Relaxed crystal structures

Sr2CdTeO6 (C2/m), relaxed in r2SCAN:
{"group": "C2/m", "cell": {"a": 9.96, "b": 5.755, "c": 5.858, "beta": 124.89}, "sites": [["Sr", "4i", 0.2476, 0, 0.7379], ["Cd", "2a", 0, 0, 0], ["Te", "2d", 0, 0.5, 0.5], ["O", "4i", 0.273, 0, 0.1875], ["O", "8j", 0.0486, 0.2651, 0.3225]]}

Ba2HgTeO6 (C2/m), relaxed in r2SCAN:
{"group": "C2/m", "cell": {"a": 10.149, "b": 6.089, "c": 6.243, "beta": 127.38}, "sites": [["Ba", "4i", 0.2494, 0, 0.7503], ["Hg", "2a", 0, 0, 0], ["Te", "2d", 0, 0.5, 0.5], ["O", "4i", 0.2618, 0, 0.1935], ["O", "8j", 0.0332, 0.2774, 0.3185]]}

Ba2HgTeO6 (R-3), relaxed in r2SCAN:
{"group": "R-3", "cell": {"a": 6.031, "c": 14.478}, "sites": [["Ba", "6c", 0, 0, 0.2505], ["Hg", "3a", 0, 0, 0], ["Te", "3b", 0, 0, 0.5], ["O", "18f", 0.232, 0.3682, 0.0897]]}
